Relaxed surfaces of PbO2 (I41/amd)

Miller indices refer to the conventional cell with roughly a = 4.2 Å, c = 10.6 Å. A slab's termination, or an adsorbate's site, needn't be the most stable one. Unless it was free, the lattice is the bulk crystal's, which may come from another functional.

A (323) slab (40 O and 20 Pb atoms), relaxed in r2SCAN:
60
Lattice="8.5764 0 0 2.8949 10.0474 0 0 0 25.6087" pbc="T T F"
O 4.392 8.467 7.303
O 5.648 8.03 7.39
Pb 7.331 3.142 7.606
O 9.8 8.532 7.746
Pb 3.788 4.306 7.776
O 6.506 9.072 7.835
O 8.407 1.528 8.461
O 5.284 2.837 8.523
Pb 2.853 7.744 8.858
O 2.673 3.018 9.119
Pb 8.182 8.316 9.081
O 4.022 5.94 9.294
O 8.239 4.17 9.381
Pb 4.163 1.746 9.997
O 9.665 7.035 10.036
Pb 0.797 2.385 10.067
O 6.923 6.92 10.114
O 8.248 10.025 10.358
O 3.92 8.334 10.576
O 2.345 1.008 10.858
Pb 8.422 5.545 11.016
Pb 5.059 6.549 11.19
O 8.273 1.077 11.467
O 5.247 2.289 11.706
O 9.648 3.848 11.661
O 6.551 5.122 12.064
Pb 4.102 9.749 12.2
Pb 6.41 0.517 12.326
O 3.913 5.221 12.429
O 5.43 8.098 12.719
O 9.286 6.256 12.89
O 10.804 9.133 13.179
Pb 5.412 3.79 13.282
Pb 2.038 4.604 13.409
O 8.165 9.232 13.545
O 2.173 0.459 13.947
O 6.575 2.017 13.902
O 3.548 3.229 14.142
Pb 9.657 7.804 14.419
Pb 6.294 8.809 14.592
O 9.477 3.298 14.751
O 2.221 6.02 15.033
O 6.469 4.329 15.251
Pb 2.448 1.922 15.542
O 7.794 7.434 15.495
Pb 7.659 2.56 15.611
O 5.052 7.319 15.572
O 3.583 0.136 16.228
O 10.695 8.413 16.315
O 0.572 1.288 16.49
Pb 6.534 6.038 16.528
Pb 3.287 6.61 16.75
O 6.538 1.47 17.086
O 3.414 2.778 17.147
Pb 8.034 0 17.832
O 8.21 5.282 17.774
O 4.916 5.822 17.862
Pb 4.491 1.164 18.003
O 9.068 6.324 18.219
O 1.749 5.887 18.305
